Relaxed crystal structures

BaSrTi2O6 (I4mm), relaxed in r2SCANh:
{"group": "I4mm", "cell": {"a": 5.558, "c": 8.006}, "sites": [["Ba", "2a", 0, 0, 0], ["Sr", "2a", 0, 0, 0.4945], ["Ti", "4b", 0, 0.5, 0.2425], ["O", "4b", 0, 0.5, 0.0129], ["O", "8c", 0.2489, 0.2489, 0.2592]]}

Ba8Sr8Ti15GeO48 (Imm2), relaxed in r2SCANh:
{"group": "Imm2", "cell": {"a": 11.106, "b": 11.106, "c": 15.918}, "sites": [["Ba", "4c", 0.25, 0, 0], ["Ba", "4c", 0.2515, 0, 0.4994], ["Ba", "4d", 0, 0.2503, 0.2499], ["Ba", "4d", 0, 0.2498, 0.75], ["Sr", "4c", 0.2502, 0, 0.2525], ["Sr", "4c", 0.2506, 0, 0.7522], ["Sr", "4d", 0, 0.25, 0.5023], ["Sr", "4d", 0, 0.2531, 0.001], ["Ti", "2a", 0, 0, 0.1282], ["Ti", "2a", 0, 0, 0.3784], ["Ti", "2a", 0, 0, 0.6282], ["Ti", "2a", 0, 0, 0.8786], ["Ti", "2b", 0, 0.5, 0.1264], ["Ti", "2b", 0, 0.5, 0.3784], ["Ti", "2b", 0, 0.5, 0.6294], ["Ti", "8e", 0.2491, 0.2509, 0.8783], ["Ti", "8e", 0.2496, 0.2502, 0.1285], ["Ge", "2b", 0, 0.5, 0.8756], ["O", "2a", 0, 0, 0.2442], ["O", "2a", 0, 0, 0.4941], ["O", "2a", 0, 0, 0.7442], ["O", "2a", 0, 0, 0.9942], ["O", "2b", 0, 0.5, 0.2437], ["O", "2b", 0, 0.5, 0.4949], ["O", "2b", 0, 0.5, 0.7487], ["O", "2b", 0, 0.5, 0.9933], ["O", "8e", 0.1225, 0.3781, 0.8711], ["O", "8e", 0.124, 0.3752, 0.6217], ["O", "8e", 0.1255, 0.1248, 0.8708], ["O", "8e", 0.1247, 0.1255, 0.1208], ["O", "8e", 0.1245, 0.1257, 0.6207], ["O", "8e", 0.1248, 0.3743, 0.1212], ["O", "8e", 0.1259, 0.1244, 0.3707], ["O", "8e", 0.1259, 0.375, 0.3712], ["O", "8e", 0.2497, 0.2504, 0.7446], ["O", "8e", 0.2499, 0.2501, 0.9942]]}

Ba8Sr8ThTi15O48 (Imm2), relaxed in r2SCANh:
{"group": "Imm2", "cell": {"a": 11.201, "b": 11.22, "c": 16.25}, "sites": [["Ba", "4c", 0.249, 0, 0], ["Ba", "4c", 0.2559, 0, 0.4961], ["Ba", "4d", 0, 0.2502, 0.2498], ["Ba", "4d", 0, 0.254, 0.7517], ["Sr", "4c", 0.2508, 0, 0.2526], ["Sr", "4c", 0.2579, 0, 0.7608], ["Sr", "4d", 0, 0.2483, 0.0029], ["Sr", "4d", 0, 0.2611, 0.499], ["Th", "2a", 0, 0, 0.6229], ["Ti", "2a", 0, 0, 0.1258], ["Ti", "2a", 0, 0, 0.3702], ["Ti", "2a", 0, 0, 0.8778], ["Ti", "2b", 0, 0.5, 0.1292], ["Ti", "2b", 0, 0.5, 0.3791], ["Ti", "2b", 0, 0.5, 0.6302], ["Ti", "2b", 0, 0.5, 0.8776], ["Ti", "8e", 0.2449, 0.2457, 0.1299], ["Ti", "8e", 0.2488, 0.2503, 0.8787], ["O", "2a", 0, 0, 0.2413], ["O", "2a", 0, 0, 0.4825], ["O", "2a", 0, 0, 0.7587], ["O", "2a", 0, 0, 0.9945], ["O", "2b", 0, 0.5, 0.2425], ["O", "2b", 0, 0.5, 0.4917], ["O", "2b", 0, 0.5, 0.7433], ["O", "2b", 0, 0.5, 0.9902], ["O", "8e", 0.1224, 0.1239, 0.1185], ["O", "8e", 0.122, 0.3736, 0.1192], ["O", "8e", 0.1246, 0.3762, 0.3698], ["O", "8e", 0.1252, 0.3762, 0.8682], ["O", "8e", 0.1258, 0.3778, 0.6207], ["O", "8e", 0.1267, 0.1246, 0.3668], ["O", "8e", 0.1267, 0.1254, 0.8707], ["O", "8e", 0.1356, 0.1417, 0.6119], ["O", "8e", 0.2467, 0.2483, 0.9896], ["O", "8e", 0.249, 0.2501, 0.2422]]}

Ba8Sr8PbTi15O48 (Imm2), relaxed in r2SCANh:
{"group": "Imm2", "cell": {"a": 11.167, "b": 11.173, "c": 16.06}, "sites": [["Ba", "4c", 0.2496, 0, 0], ["Ba", "4c", 0.2528, 0, 0.4987], ["Ba", "4d", 0, 0.2503, 0.2503], ["Ba", "4d", 0, 0.2512, 0.7508], ["Sr", "4c", 0.2508, 0, 0.253], ["Sr", "4c", 0.2529, 0, 0.7557], ["Sr", "4d", 0, 0.2492, 0.0025], ["Sr", "4d", 0, 0.2556, 0.5006], ["Pb", "2a", 0, 0, 0.6238], ["Ti", "2a", 0, 0, 0.1272], ["Ti", "2a", 0, 0, 0.3738], ["Ti", "2a", 0, 0, 0.8776], ["Ti", "2b", 0, 0.5, 0.1289], ["Ti", "2b", 0, 0.5, 0.3787], ["Ti", "2b", 0, 0.5, 0.6295], ["Ti", "2b", 0, 0.5, 0.8785], ["Ti", "8e", 0.2473, 0.2474, 0.1296], ["Ti", "8e", 0.2494, 0.2501, 0.8791], ["O", "2a", 0, 0, 0.2439], ["O", "2a", 0, 0, 0.4896], ["O", "2a", 0, 0, 0.7542], ["O", "2a", 0, 0, 0.9949], ["O", "2b", 0, 0.5, 0.2438], ["O", "2b", 0, 0.5, 0.4932], ["O", "2b", 0, 0.5, 0.7442], ["O", "2b", 0, 0.5, 0.993], ["O", "8e", 0.1234, 0.1246, 0.1204], ["O", "8e", 0.1231, 0.3737, 0.1205], ["O", "8e", 0.1252, 0.3757, 0.3706], ["O", "8e", 0.1253, 0.3763, 0.6209], ["O", "8e", 0.1254, 0.3759, 0.8703], ["O", "8e", 0.1257, 0.1243, 0.3697], ["O", "8e", 0.1262, 0.1254, 0.8718], ["O", "8e", 0.1313, 0.1339, 0.6185], ["O", "8e", 0.249, 0.2487, 0.2439], ["O", "8e", 0.2489, 0.2493, 0.9929]]}

Ba8Sr7CdTi16O48 (I4mm), relaxed in r2SCANh:
{"group": "I4mm", "cell": {"a": 11.102, "c": 16.065}, "sites": [["Ba", "2a", 0, 0, 0], ["Ba", "2a", 0, 0, 0.4977], ["Ba", "4b", 0, 0.5, 0.499], ["Ba", "8c", 0.249, 0.249, 0.7476], ["Sr", "2a", 0, 0, 0.2493], ["Sr", "4b", 0, 0.5, 0.2491], ["Sr", "8c", 0.2499, 0.2499, 0.0019], ["Cd", "2a", 0, 0, 0.7804], ["Ti", "8d", 0.2464, 0, 0.6274], ["Ti", "8d", 0.2493, 0, 0.3763], ["Ti", "8d", 0.2512, 0, 0.1273], ["Ti", "8d", 0.2524, 0, 0.8772], ["O", "8c", 0.1231, 0.1231, 0.8678], ["O", "8c", 0.1245, 0.1245, 0.3677], ["O", "8c", 0.1257, 0.1257, 0.1183], ["O", "8c", 0.1276, 0.1276, 0.614], ["O", "8d", 0.246, 0, 0.7408], ["O", "8d", 0.2502, 0, 0.2415], ["O", "8d", 0.2511, 0, 0.4898], ["O", "8d", 0.2506, 0, 0.9911], ["O", "16e", 0.1239, 0.375, 0.8672], ["O", "16e", 0.1251, 0.3746, 0.6188]]}

Ba8Sr8Ti15SnO48 (Imm2), relaxed in r2SCANh:
{"group": "Imm2", "cell": {"a": 11.149, "b": 11.151, "c": 15.982}, "sites": [["Ba", "4c", 0.2478, 0, 0], ["Ba", "4c", 0.2506, 0, 0.4991], ["Ba", "4d", 0, 0.2494, 0.2486], ["Ba", "4d", 0, 0.25, 0.749], ["Sr", "4c", 0.2487, 0, 0.7453], ["Sr", "4c", 0.2499, 0, 0.2468], ["Sr", "4d", 0, 0.2459, 0.4984], ["Sr", "4d", 0, 0.2512, 0.9967], ["Ti", "2a", 0, 0, 0.1207], ["Ti", "2a", 0, 0, 0.3702], ["Ti", "2a", 0, 0, 0.6207], ["Ti", "2a", 0, 0, 0.8704], ["Ti", "2b", 0, 0.5, 0.1228], ["Ti", "2b", 0, 0.5, 0.6236], ["Ti", "2b", 0, 0.5, 0.8719], ["Ti", "8e", 0.2495, 0.2501, 0.1202], ["Ti", "8e", 0.249, 0.2511, 0.87], ["Sn", "2b", 0, 0.5, 0.3754], ["O", "2a", 0, 0, 0.0053], ["O", "2a", 0, 0, 0.2548], ["O", "2a", 0, 0, 0.5053], ["O", "2a", 0, 0, 0.7548], ["O", "2b", 0, 0.5, 0.0044], ["O", "2b", 0, 0.5, 0.2484], ["O", "2b", 0, 0.5, 0.5053], ["O", "2b", 0, 0.5, 0.7542], ["O", "8e", 0.1237, 0.1259, 0.8783], ["O", "8e", 0.124, 0.375, 0.8782], ["O", "8e", 0.1249, 0.1246, 0.3782], ["O", "8e", 0.1252, 0.1245, 0.6282], ["O", "8e", 0.1252, 0.3758, 0.6281], ["O", "8e", 0.1255, 0.1243, 0.1284], ["O", "8e", 0.1261, 0.3747, 0.1274], ["O", "8e", 0.1283, 0.3705, 0.3785], ["O", "8e", 0.2492, 0.2512, 0.7547], ["O", "8e", 0.2496, 0.2503, 0.0053]]}

Ba8Sr8HfTi15O48 (Imm2), relaxed in r2SCANh:
{"group": "Imm2", "cell": {"a": 11.156, "b": 11.158, "c": 16.022}, "sites": [["Ba", "4c", 0.2493, 0, 0], ["Ba", "4c", 0.2527, 0, 0.4988], ["Ba", "4d", 0, 0.2498, 0.25], ["Ba", "4d", 0, 0.2515, 0.7508], ["Sr", "4c", 0.25, 0, 0.2525], ["Sr", "4c", 0.2526, 0, 0.7548], ["Sr", "4d", 0, 0.2488, 0.0027], ["Sr", "4d", 0, 0.2549, 0.5005], ["Hf", "2a", 0, 0, 0.6246], ["Ti", "2a", 0, 0, 0.1273], ["Ti", "2a", 0, 0, 0.3755], ["Ti", "2a", 0, 0, 0.8768], ["Ti", "2b", 0, 0.5, 0.1289], ["Ti", "2b", 0, 0.5, 0.3785], ["Ti", "2b", 0, 0.5, 0.6291], ["Ti", "2b", 0, 0.5, 0.8785], ["Ti", "8e", 0.2485, 0.2485, 0.1293], ["Ti", "8e", 0.2495, 0.25, 0.879], ["O", "2a", 0, 0, 0.2441], ["O", "2a", 0, 0, 0.4923], ["O", "2a", 0, 0, 0.7507], ["O", "2a", 0, 0, 0.9943], ["O", "2b", 0, 0.5, 0.244], ["O", "2b", 0, 0.5, 0.4935], ["O", "2b", 0, 0.5, 0.7441], ["O", "2b", 0, 0.5, 0.9933], ["O", "8e", 0.1237, 0.1248, 0.1204], ["O", "8e", 0.1235, 0.3741, 0.1206], ["O", "8e", 0.1254, 0.1243, 0.3705], ["O", "8e", 0.1252, 0.3756, 0.3707], ["O", "8e", 0.1249, 0.3755, 0.6207], ["O", "8e", 0.1255, 0.3758, 0.8704], ["O", "8e", 0.1261, 0.1252, 0.8712], ["O", "8e", 0.1292, 0.1306, 0.6198], ["O", "8e", 0.2492, 0.2489, 0.244], ["O", "8e", 0.2493, 0.2496, 0.9933]]}

Ba8Sr8ZrTi15O48 (Imm2), relaxed in r2SCANh:
{"group": "Imm2", "cell": {"a": 11.16, "b": 11.162, "c": 16.031}, "sites": [["Ba", "4c", 0.2493, 0, 0], ["Ba", "4c", 0.2527, 0, 0.4988], ["Ba", "4d", 0, 0.2499, 0.25], ["Ba", "4d", 0, 0.2517, 0.7509], ["Sr", "4c", 0.25, 0, 0.2526], ["Sr", "4c", 0.253, 0, 0.755], ["Sr", "4d", 0, 0.2488, 0.0027], ["Sr", "4d", 0, 0.2551, 0.5005], ["Zr", "2a", 0, 0, 0.6248], ["Ti", "2a", 0, 0, 0.1272], ["Ti", "2a", 0, 0, 0.3752], ["Ti", "2a", 0, 0, 0.877], ["Ti", "2b", 0, 0.5, 0.1288], ["Ti", "2b", 0, 0.5, 0.3785], ["Ti", "2b", 0, 0.5, 0.6291], ["Ti", "2b", 0, 0.5, 0.8785], ["Ti", "8e", 0.2482, 0.2482, 0.1293], ["Ti", "8e", 0.2495, 0.2501, 0.8789], ["O", "2a", 0, 0, 0.2439], ["O", "2a", 0, 0, 0.4915], ["O", "2a", 0, 0, 0.7512], ["O", "2a", 0, 0, 0.9944], ["O", "2b", 0, 0.5, 0.2439], ["O", "2b", 0, 0.5, 0.4934], ["O", "2b", 0, 0.5, 0.744], ["O", "2b", 0, 0.5, 0.9933], ["O", "8e", 0.1235, 0.374, 0.1205], ["O", "8e", 0.1236, 0.1248, 0.1202], ["O", "8e", 0.1252, 0.3756, 0.3706], ["O", "8e", 0.1249, 0.3756, 0.6207], ["O", "8e", 0.1255, 0.3759, 0.8704], ["O", "8e", 0.1255, 0.1243, 0.3703], ["O", "8e", 0.1261, 0.1252, 0.8712], ["O", "8e", 0.1297, 0.1313, 0.6196], ["O", "8e", 0.2492, 0.2488, 0.244], ["O", "8e", 0.2493, 0.2495, 0.9931]]}

Ba8Sr7CaTi16O48 (I4mm), relaxed in r2SCANh:
{"group": "I4mm", "cell": {"a": 11.104, "c": 16.029}, "sites": [["Ba", "2a", 0, 0, 0], ["Ba", "2a", 0, 0, 0.4985], ["Ba", "4b", 0, 0.5, 0.4992], ["Ba", "8c", 0.2495, 0.2495, 0.7485], ["Sr", "2a", 0, 0, 0.2508], ["Sr", "4b", 0, 0.5, 0.2505], ["Sr", "8c", 0.2499, 0.2499, 0.5022], ["Ca", "2a", 0, 0, 0.7687], ["Ti", "8d", 0.2476, 0, 0.6279], ["Ti", "8d", 0.2497, 0, 0.3771], ["Ti", "8d", 0.2507, 0, 0.1278], ["Ti", "8d", 0.2507, 0, 0.8775], ["O", "8c", 0.1226, 0.1226, 0.8678], ["O", "8c", 0.1245, 0.1245, 0.3688], ["O", "8c", 0.1257, 0.1257, 0.1191], ["O", "8c", 0.1266, 0.1266, 0.6165], ["O", "8d", 0.2458, 0, 0.7419], ["O", "8d", 0.25, 0, 0.2424], ["O", "8d", 0.25, 0, 0.992], ["O", "8d", 0.2507, 0, 0.4914], ["O", "16e", 0.1241, 0.375, 0.8683], ["O", "16e", 0.1252, 0.3745, 0.6196]]}
